Relaxed structures: P-31m Ta2N(11-2-1) on Fd-3m ZrMo2(111)

2 cells of Ta2N(11-2-1) on 4 of ZrMo2(111), with [1-100] along [1-21]; the film is strained by +1.6% and −4.0% in the plane and +1.1% along its normal. The learned potential PET-MAD placed the film on the substrate, for up to three pairs of terminations. DFT then relaxed up to 6 Å on each side of the interface, with the rest of the substrate held and the rest of the film rigid, and the same atoms of each slab alone.

The interface (48 Mo, 30 N, 60 Ta and 24 Zr atoms), relaxed in r2SCAN+rVV10:
162
Lattice="0 9.2921 0 -10.7296 0 0 0 0 38.4" pbc="T T F"
Zr -8.04 1.557 7.285
Zr -2.676 1.557 7.285
Zr -10.723 6.203 7.285
Zr -5.358 6.203 7.285
Mo -10.725 -0.001 7.758
Mo -5.36 -0.001 7.758
Mo -8.043 4.645 7.758
Mo -2.678 4.645 7.758
Zr -10.722 3.098 8.223
Zr -5.357 3.098 8.223
Zr -8.04 7.744 8.223
Zr -2.675 7.744 8.223
Mo -9.381 0.776 9.823
Mo -6.702 0.776 9.827
Mo -4.016 0.776 9.823
Mo -1.337 0.776 9.827
Mo -8.043 3.094 9.825
Mo -2.678 3.094 9.825
Mo -9.384 5.422 9.827
Mo -6.698 5.422 9.823
Mo -4.02 5.422 9.827
Mo -1.334 5.422 9.823
Mo -10.725 7.74 9.825
Mo -5.361 7.74 9.825
Zr -10.728 3.099 11.457
Zr -5.363 3.099 11.457
Zr -8.046 7.745 11.457
Zr -2.681 7.745 11.457
Mo -8.047 1.549 11.983
Mo -2.682 1.549 11.983
Mo -5.365 6.195 11.983
Mo 0 6.195 11.983
Zr -5.365 0 12.536
Zr 0 0 12.536
Zr -8.047 4.646 12.536
Zr -2.682 4.646 12.536
Mo -8.058 0.02 14.169
Mo -2.688 0.002 14.197
Mo -9.396 2.332 14.18
Mo -6.715 2.337 14.17
Mo -4.027 2.321 14.18
Mo -1.357 2.312 14.181
Mo -0.009 4.642 14.173
Mo -5.356 4.664 14.177
Mo -9.402 6.976 14.15
Mo -6.694 6.99 14.164
Mo -4.024 6.98 14.184
Mo -1.35 6.959 14.173
Zr -5.391 0.041 15.837
Zr -2.696 4.618 15.822
Zr -8.039 4.675 15.805
Zr -0.011 9.289 15.839
Mo -5.364 3.132 16.341
Mo -8.051 7.802 16.311
Mo -10.726 3.061 16.369
Mo -2.71 7.74 16.387
Zr -8.071 1.642 16.942
Zr -10.71 6.144 16.884
Zr -5.339 6.272 16.948
Zr -2.732 1.487 16.983
Mo -2.577 5.988 18.391
Mo -1.281 3.656 18.525
Mo -3.973 3.854 18.54
Mo -6.709 4.088 18.468
Mo -8.003 6.353 18.465
Mo -1.389 8.368 18.542
Mo -9.461 8.535 18.457
Mo -6.673 8.73 18.528
Mo -0.071 1.378 18.592
Mo -5.397 1.734 18.594
Mo -9.376 3.899 18.596
Mo -4.105 8.559 18.644
Ta -10.639 5.994 20.056
Ta -7.913 2.056 20.235
Ta -2.702 1.026 20.426
N -9.423 0.677 20.67
N -4.003 5.426 20.748
Ta -8.102 8.256 20.729
N -9.348 3.843 20.794
Ta -2.399 4.134 20.846
Ta -7.881 5.182 20.802
Ta -5.486 6.871 20.78
Ta -2.615 7.093 20.79
N -4.045 8.559 20.821
Ta -5.404 3.77 20.969
Ta -5.613 0.604 21.069
Ta -0.028 2.414 21.081
Ta -0.257 8.661 21.057
N -1.913 2.344 21.975
N -7.243 6.856 22.03
Ta -9.12 0.723 22.946
Ta -3.763 2.288 22.968
Ta -9.162 3.788 22.976
Ta -3.813 5.417 23.01
Ta -9.172 6.865 23.005
Ta -3.769 8.512 22.993
N -5.235 0.736 23.177
N -5.217 3.82 23.166
N -10.57 5.355 23.245
N -10.608 8.474 23.164
Ta -1.361 0.761 23.34
Ta -1.3 6.876 23.327
Ta -6.671 2.289 23.365
Ta -1.294 3.868 23.401
Ta -6.668 5.364 23.381
Ta -6.71 8.43 23.364
N -8.512 2.271 24.335
N -3.136 6.942 24.352
Ta -4.98 0.741 25.325
Ta -10.348 2.268 25.323
Ta -4.961 3.822 25.329
Ta -4.987 6.936 25.339
Ta -10.343 8.468 25.309
Ta -10.325 5.37 25.368
N -1.07 0.722 25.49
N -1.063 3.836 25.539
N -6.427 5.365 25.513
N -6.433 8.486 25.506
Ta -7.898 0.728 25.71
Ta -2.504 2.277 25.706
Ta -7.896 3.828 25.71
Ta -2.533 5.374 25.71
Ta -7.869 6.923 25.706
Ta -2.531 8.474 25.71
N -4.364 2.286 26.677
N -9.729 6.932 26.677
Ta -0.85 0.721 27.683
Ta -6.203 2.283 27.695
Ta -0.851 3.848 27.683
Ta -6.214 5.367 27.683
Ta -0.838 6.93 27.695
Ta -6.216 8.494 27.683
N -7.658 0.74 27.89
N -7.658 3.83 27.89
N -2.293 5.386 27.89
N -2.293 8.476 27.89
Ta -3.741 0.746 28.042
Ta -3.739 3.817 28.045
Ta -9.106 5.392 28.042
Ta -9.104 8.463 28.045
Ta -9.109 2.282 28.099
Ta -3.744 6.928 28.099
N -0.286 2.284 29.002
N -5.651 6.93 29.002
Ta -2.176 2.285 29.926
Ta -7.541 6.931 29.926
Ta -7.514 0.72 30.074
Ta -7.515 3.849 30.07
Ta -2.149 5.366 30.074
Ta -2.15 8.496 30.07
Ta -10.414 3.881 30.247
Ta -5.049 8.527 30.247
Ta -10.412 0.689 30.251
Ta -5.077 2.285 30.342
Ta -5.047 5.335 30.251
Ta -10.442 6.931 30.342
N -3.619 0.762 30.363
N -3.619 3.808 30.367
N -8.984 5.408 30.363
N -8.984 8.454 30.367
N -6.887 2.285 31.167
N -1.522 6.931 31.167

The strained slab of P-31m Ta2N(11-2-1) alone (30 N and 60 Ta atoms), relaxed in r2SCAN+rVV10:
90
Lattice="0 9.2921 0 -10.7296 0 0 0 0 24" pbc="T T F"
N -9.423 0.767 6.705
N -9.424 3.839 6.705
N -4.059 5.413 6.705
N -4.059 8.485 6.705
Ta -2.617 0.673 6.857
Ta -7.919 2.303 6.878
Ta -2.616 3.934 6.857
Ta -7.981 5.319 6.857
Ta -2.554 6.949 6.878
Ta -7.981 8.58 6.857
Ta -5.534 0.711 7.132
Ta -5.534 3.896 7.132
Ta -0.17 5.357 7.133
Ta -0.169 8.542 7.132
Ta -0.096 2.303 7.16
Ta -5.46 6.949 7.16
N -1.976 2.303 8.048
N -7.341 6.949 8.048
Ta -3.842 2.303 9.043
Ta -9.207 6.949 9.043
Ta -9.237 0.781 9.055
Ta -9.237 3.825 9.055
Ta -3.872 5.427 9.055
Ta -3.872 8.471 9.055
N -5.311 0.772 9.239
N -5.311 3.834 9.239
N -10.676 5.418 9.239
N -10.676 8.48 9.239
Ta -1.401 0.752 9.444
Ta -1.401 3.853 9.444
Ta -6.765 5.398 9.444
Ta -6.765 8.499 9.444
Ta -6.761 2.303 9.478
Ta -1.397 6.949 9.478
N -8.604 2.303 10.435
N -3.239 6.949 10.435
Ta -5.038 0.762 11.392
Ta -10.436 2.304 11.42
Ta -5.038 3.846 11.392
Ta -10.403 5.408 11.392
Ta -5.072 6.95 11.42
Ta -10.403 8.492 11.392
N -1.143 0.737 11.589
N -1.144 3.868 11.589
N -6.508 5.384 11.589
N -6.509 8.514 11.589
Ta -7.977 0.751 11.786
Ta -2.583 2.3 11.782
Ta -7.975 3.851 11.786
Ta -2.612 5.397 11.786
Ta -7.948 6.946 11.782
Ta -2.61 8.497 11.786
N -4.443 2.308 12.753
N -9.808 6.954 12.753
Ta -0.929 0.743 13.759
Ta -6.282 2.306 13.771
Ta -0.93 3.871 13.759
Ta -6.293 5.389 13.759
Ta -0.917 6.952 13.771
Ta -6.294 8.517 13.759
N -7.737 0.762 13.966
N -7.737 3.852 13.966
N -2.372 5.408 13.966
N -2.372 8.498 13.966
Ta -3.82 0.769 14.118
Ta -3.818 3.839 14.121
Ta -9.185 5.415 14.118
Ta -9.183 8.485 14.121
Ta -9.188 2.304 14.175
Ta -3.823 6.95 14.175
N -0.365 2.306 15.078
N -5.73 6.952 15.078
Ta -2.255 2.307 16.002
Ta -7.62 6.953 16.002
Ta -7.593 0.742 16.15
Ta -7.594 3.872 16.146
Ta -2.228 5.388 16.15
Ta -2.229 8.518 16.146
Ta -10.491 0.712 16.327
Ta -10.493 3.904 16.323
Ta -5.126 5.358 16.327
Ta -5.128 8.55 16.323
N -3.698 0.785 16.439
Ta -5.156 2.307 16.418
N -3.698 3.83 16.443
N -9.063 5.431 16.439
Ta -10.521 6.953 16.418
N -9.063 8.477 16.443
N -6.966 2.307 17.243
N -1.601 6.953 17.243

The interface (48 Mo, 30 N, 60 Ta and 24 Zr atoms), relaxed in r2SCAN+rVV10:
162
Lattice="0 9.2921 0 -10.7296 0 0 0 0 38.4" pbc="T T F"
Zr -8.04 1.557 7.669
Zr -2.676 1.557 7.669
Zr -10.723 6.203 7.669
Zr -5.358 6.203 7.669
Mo -10.725 -0.001 8.143
Mo -5.36 -0.001 8.143
Mo -8.043 4.645 8.143
Mo -2.678 4.645 8.143
Zr -10.722 3.098 8.608
Zr -5.357 3.098 8.608
Zr -8.04 7.744 8.608
Zr -2.675 7.744 8.608
Mo -9.381 0.776 10.208
Mo -6.702 0.776 10.212
Mo -4.016 0.776 10.208
Mo -1.337 0.776 10.212
Mo -8.043 3.094 10.21
Mo -2.678 3.094 10.21
Mo -9.384 5.422 10.212
Mo -6.698 5.422 10.208
Mo -4.02 5.422 10.212
Mo -1.334 5.422 10.208
Mo -10.725 7.74 10.21
Mo -5.361 7.74 10.21
Zr -10.728 3.099 11.841
Zr -5.363 3.099 11.841
Zr -8.046 7.745 11.841
Zr -2.681 7.745 11.841
Mo -8.047 1.549 12.368
Mo -2.682 1.549 12.368
Mo -5.365 6.195 12.368
Mo 0 6.195 12.368
Zr -5.365 0 12.921
Zr 0 0 12.921
Zr -8.047 4.646 12.921
Zr -2.682 4.646 12.921
Mo -9.378 2.312 14.545
Mo -1.36 2.332 14.544
Mo -2.699 0.009 14.55
Mo -6.709 2.313 14.566
Mo -4.031 2.332 14.578
Mo -5.364 4.646 14.596
Mo -10.721 4.662 14.572
Mo -6.694 6.944 14.579
Mo -9.376 6.952 14.569
Mo -4.049 6.963 14.56
Mo -1.339 6.964 14.555
Mo -8.048 9.273 14.567
Zr -5.375 0.001 16.209
Zr -8.032 4.611 16.223
Zr -2.686 4.665 16.233
Zr -0.012 9.267 16.161
Mo -0.004 3.118 16.673
Mo -2.697 7.755 16.675
Mo -5.34 3.084 16.79
Mo -8.072 7.712 16.76
Zr -8.056 1.492 17.293
Zr -2.713 1.593 17.321
Zr -5.356 6.127 17.442
Zr -10.689 6.219 17.367
Mo -10.715 1.543 18.681
Mo -7.947 5.943 18.814
Mo -4.058 8.515 18.783
Mo -9.294 3.824 18.878
Mo -1.341 4.032 18.923
Mo -2.584 6.367 18.884
Mo -6.807 8.54 18.866
Mo -1.27 8.633 18.886
Mo -5.344 1.402 18.968
Mo -6.666 3.607 18.97
Mo -4.017 3.951 19.086
Mo -9.441 8.535 19.084
N -6.143 7.089 20.09
N -0.661 2.52 20.295
Ta -7.979 1.002 20.877
Ta -2.623 2.319 20.914
Ta -7.973 4.136 21.249
Ta -7.98 7.127 21.231
Ta -2.663 8.617 21.191
N -4.032 3.963 21.289
Ta -2.555 5.384 21.264
Ta -5.485 5.585 21.275
Ta -0.158 7.085 21.329
N -9.399 8.662 21.273
N -4.074 0.893 21.351
N -9.45 5.619 21.399
Ta -5.539 8.704 21.43
Ta -0.191 0.855 21.456
Ta -5.482 2.488 21.538
Ta -0.119 4.026 21.536
N -7.355 2.457 22.429
N -1.965 7.076 22.465
Ta -9.187 2.44 23.439
Ta -3.85 7.088 23.442
Ta -9.2 8.663 23.437
Ta -3.826 0.914 23.479
Ta -3.842 3.969 23.46
Ta -9.215 5.585 23.53
N -10.659 0.913 23.619
N -5.295 5.563 23.57
N -5.293 8.655 23.627
N -10.648 4.003 23.672
Ta -6.769 0.907 23.8
Ta -1.37 2.454 23.828
Ta -6.734 4.032 23.815
Ta -6.732 7.104 23.827
Ta -1.382 8.631 23.819
Ta -1.374 5.57 23.856
N -3.209 2.462 24.836
N -8.569 7.133 24.839
Ta -10.393 0.918 25.792
Ta -5.058 2.47 25.8
Ta -10.399 4.02 25.793
Ta -5.028 5.564 25.792
Ta -10.423 7.116 25.8
Ta -5.034 8.666 25.793
N -6.497 0.911 25.988
N -6.499 4.024 25.988
N -1.132 5.557 25.988
N -1.134 8.67 25.988
Ta -2.6 0.91 26.182
Ta -7.936 2.46 26.177
Ta -2.599 4.01 26.181
Ta -7.965 5.557 26.182
Ta -2.572 7.106 26.177
Ta -7.963 8.656 26.181
N -9.796 2.467 27.15
N -4.431 7.113 27.15
Ta -6.277 0.923 28.141
Ta -0.914 2.465 28.147
Ta -6.278 4.01 28.14
Ta -0.912 5.569 28.141
Ta -6.279 7.111 28.147
Ta -0.913 8.656 28.14
N -2.365 0.924 28.364
N -2.365 4.01 28.363
N -7.729 5.57 28.364
N -7.729 8.656 28.363
Ta -9.19 0.926 28.516
Ta -3.832 2.463 28.546
Ta -9.188 4.002 28.52
Ta -3.825 5.572 28.516
Ta -9.197 7.109 28.546
Ta -3.823 8.648 28.52
N -5.707 2.467 29.501
N -0.343 7.113 29.501
Ta -7.617 2.465 30.4
Ta -2.252 7.111 30.4
Ta -2.175 0.847 30.461
Ta -2.18 4.084 30.457
Ta -7.539 5.493 30.461
Ta -7.545 8.73 30.457
Ta -10.502 2.466 30.703
Ta -5.137 7.112 30.703
N -9.062 0.927 30.813
Ta -5.122 0.879 30.789
N -9.06 4.008 30.817
Ta -5.122 4.056 30.787
Ta -10.486 5.525 30.789
N -3.697 5.573 30.813
Ta -10.487 8.702 30.787
N -3.696 8.655 30.817

The strained slab of P-31m Ta2N(11-2-1) alone (30 N and 60 Ta atoms), relaxed in r2SCAN+rVV10:
90
Lattice="0 9.2921 0 -10.7296 0 0 0 0 24" pbc="T T F"
N -0.823 2.411 6.738
N -6.188 7.057 6.738
N -4.143 0.876 7.547
N -4.143 3.946 7.546
N -9.508 5.522 7.547
N -9.508 8.592 7.546
Ta -2.647 2.411 7.593
Ta -8.012 7.057 7.593
Ta -8.037 0.769 7.742
Ta -8.037 4.053 7.743
Ta -2.672 5.415 7.742
Ta -2.672 8.699 7.743
Ta -0.235 0.865 7.864
Ta -0.235 3.957 7.864
Ta -5.6 5.511 7.864
Ta -5.6 8.603 7.864
Ta -5.537 2.411 7.983
Ta -0.172 7.057 7.983
N -7.4 2.411 8.905
N -2.035 7.057 8.905
Ta -3.952 0.895 9.883
Ta -9.283 2.411 9.858
Ta -3.951 3.926 9.882
Ta -9.316 5.541 9.883
Ta -3.919 7.057 9.858
Ta -9.316 8.572 9.882
N -0.015 0.874 10.039
N -0.016 3.948 10.038
N -5.38 5.52 10.039
N -5.381 8.594 10.038
Ta -1.463 2.411 10.239
Ta -6.828 7.057 10.239
Ta -6.808 0.866 10.264
Ta -6.808 3.955 10.264
Ta -1.444 5.512 10.264
Ta -1.443 8.601 10.264
N -3.288 2.409 11.254
N -8.653 7.055 11.254
Ta -10.461 0.863 12.215
Ta -5.126 2.415 12.223
Ta -10.467 3.964 12.216
Ta -5.096 5.509 12.215
Ta -10.491 7.061 12.223
Ta -5.103 8.61 12.216
N -6.566 0.856 12.411
N -6.567 3.969 12.411
N -1.201 5.502 12.411
N -1.203 8.615 12.411
Ta -2.668 0.855 12.604
Ta -8.005 2.404 12.6
Ta -2.667 3.955 12.604
Ta -8.033 5.501 12.604
Ta -2.64 7.05 12.6
Ta -8.032 8.601 12.604
N -9.864 2.412 13.573
N -4.5 7.058 13.573
Ta -6.345 0.868 14.564
Ta -0.983 2.41 14.57
Ta -6.347 3.955 14.563
Ta -0.981 5.514 14.564
Ta -6.348 7.056 14.57
Ta -0.982 8.601 14.563
N -2.433 0.868 14.787
N -2.433 3.955 14.786
N -7.798 5.514 14.787
N -7.798 8.601 14.786
Ta -9.258 0.871 14.939
Ta -9.256 3.947 14.942
Ta -3.894 5.517 14.939
Ta -3.891 8.593 14.942
Ta -3.9 2.408 14.968
Ta -9.265 7.054 14.968
N -5.776 2.412 15.924
N -0.411 7.058 15.924
Ta -7.685 2.409 16.823
Ta -2.32 7.056 16.823
Ta -2.243 0.792 16.884
Ta -2.248 4.028 16.88
Ta -7.608 5.438 16.884
Ta -7.613 8.674 16.88
Ta -10.571 2.411 17.126
Ta -5.206 7.057 17.126
Ta -5.19 0.823 17.211
N -9.13 0.872 17.236
N -9.129 3.953 17.24
Ta -5.191 4 17.21
Ta -10.555 5.469 17.211
N -3.765 5.518 17.236
Ta -10.555 8.646 17.21
N -3.764 8.599 17.24

The interface (48 Mo, 30 N, 60 Ta and 24 Zr atoms), relaxed in r2SCAN+rVV10:
162
Lattice="0 9.2921 0 -10.7296 0 0 0 0 35.84" pbc="T T F"
Mo -6.662 0.745 6.545
Mo -1.298 0.745 6.545
Mo -9.345 5.391 6.545
Mo -3.98 5.391 6.545
Mo -9.438 0.746 6.55
Mo -4.073 0.746 6.55
Mo -8.053 3.151 6.558
Mo -2.688 3.151 6.558
Mo -6.755 5.392 6.55
Mo -1.391 5.392 6.55
Mo -5.37 7.797 6.558
Mo -0.005 7.797 6.558
Zr -5.366 3.099 8.002
Zr -0.001 3.099 8.002
Zr -8.048 7.745 8.002
Zr -2.683 7.745 8.002
Mo -8.048 1.55 8.587
Mo -2.683 1.55 8.587
Mo -5.365 6.196 8.587
Mo 0 6.196 8.587
Zr -5.367 0.002 9.143
Zr -0.003 0.002 9.143
Zr -8.05 4.648 9.143
Zr -2.685 4.648 9.143
Mo -9.39 2.323 10.737
Mo -6.705 2.323 10.737
Mo -4.025 2.323 10.737
Mo -1.34 2.323 10.737
Mo -5.367 4.641 10.734
Mo -0.002 4.641 10.734
Mo -9.387 6.969 10.737
Mo -6.708 6.969 10.737
Mo -4.023 6.969 10.737
Mo -1.343 6.969 10.737
Mo -8.049 9.287 10.734
Mo -2.684 9.287 10.734
Zr -5.365 0 12.38
Zr 0 0 12.38
Zr -8.047 4.646 12.38
Zr -2.682 4.646 12.38
Mo -5.365 3.098 12.891
Mo -0.013 3.095 12.909
Mo -8.052 7.749 12.899
Mo -2.686 7.742 12.915
Zr -2.678 1.515 13.51
Zr -8.053 1.588 13.457
Zr -5.369 6.172 13.482
Zr -0.009 6.202 13.478
Mo -5.367 1.523 15.014
Mo -6.707 8.53 15.033
Mo -9.423 8.576 15.047
Mo -10.725 1.557 15.12
Mo -4.01 3.815 15.11
Mo -1.355 3.829 15.133
Mo -6.735 3.945 15.116
Mo -9.354 3.957 15.068
Mo -2.682 6.062 15.1
Mo -4.008 8.434 15.097
Mo -1.355 8.491 15.131
Mo -8.058 6.249 15.152
Zr -8.016 1.766 16.724
Zr -5.414 6.107 16.846
Zr -10.728 6.32 16.777
Zr -2.671 1.307 17.061
Mo -5.349 9.104 17.248
Mo -0.056 0.143 17.416
Zr -5.296 2.902 17.471
Zr -10.61 3.278 17.502
Mo -2.66 4.285 17.553
Mo -8.076 5.075 17.629
Zr -2.752 7.326 17.618
Zr -8.081 8.149 17.572
N -4.513 1.049 18.645
N -9.927 5.26 18.621
Ta -6.462 0.899 19.629
Ta -1.054 5.447 19.612
Ta -1.176 2.348 19.704
Ta -6.616 3.988 19.653
Ta -6.371 7.124 19.653
Ta -1.023 8.458 19.721
N -2.537 3.959 19.805
N -2.553 7.03 19.841
N -7.9 8.567 19.802
Ta -9.358 0.814 19.887
N -7.922 2.335 19.884
Ta -3.979 5.478 19.95
Ta -9.347 6.914 19.937
Ta -3.98 2.44 20.022
Ta -3.988 8.668 19.968
Ta -9.365 3.841 20.069
N -0.435 0.798 20.996
N -5.823 5.49 20.958
Ta -7.672 8.574 21.948
Ta -2.31 0.838 21.957
Ta -7.674 2.351 22.014
Ta -2.304 3.954 21.988
Ta -7.669 5.47 21.966
Ta -2.314 7.02 21.971
N -9.126 7.006 22.127
N -3.769 8.576 22.139
N -3.769 2.395 22.168
N -9.136 3.913 22.191
Ta -5.244 3.934 22.334
Ta -10.575 5.479 22.338
Ta -5.225 7.031 22.327
Ta -10.574 8.562 22.349
Ta -5.21 0.827 22.352
Ta -10.602 2.353 22.364
N -7.048 0.808 23.349
N -1.682 5.479 23.345
Ta -8.893 0.827 24.316
Ta -3.504 2.377 24.309
Ta -8.863 3.921 24.308
Ta -3.528 5.473 24.316
Ta -8.869 7.023 24.309
Ta -3.498 8.567 24.308
N -10.334 2.381 24.504
N -4.967 3.914 24.503
N -4.969 7.027 24.504
N -10.332 8.56 24.503
Ta -1.042 0.817 24.693
Ta -6.433 2.368 24.697
Ta -1.07 3.914 24.697
Ta -6.407 5.463 24.693
Ta -1.069 7.014 24.697
Ta -6.435 8.56 24.697
N -2.901 0.824 25.666
N -8.266 5.471 25.666
Ta -4.749 0.822 26.663
Ta -10.113 2.367 26.655
Ta -4.747 3.927 26.656
Ta -10.114 5.468 26.663
Ta -4.748 7.014 26.655
Ta -10.112 8.573 26.656
N -6.199 2.367 26.879
N -0.835 3.927 26.879
N -0.834 7.013 26.879
N -6.199 8.573 26.879
Ta -2.293 2.359 27.035
Ta -7.66 3.929 27.031
Ta -7.658 7.005 27.035
Ta -2.295 8.575 27.031
Ta -7.667 0.82 27.061
Ta -2.302 5.466 27.061
N -9.542 0.824 28.017
N -4.177 5.47 28.017
Ta -0.722 0.822 28.916
Ta -6.087 5.468 28.916
Ta -6.015 2.441 28.973
Ta -0.644 3.85 28.977
Ta -0.65 7.087 28.973
Ta -6.009 8.496 28.977
Ta -3.607 0.823 29.219
Ta -8.972 5.469 29.219
Ta -8.957 2.413 29.302
N -2.166 2.366 29.333
N -7.532 3.931 29.329
Ta -3.591 3.882 29.304
N -7.53 7.012 29.333
Ta -3.592 7.059 29.302
Ta -8.956 8.528 29.304
N -2.167 8.577 29.329
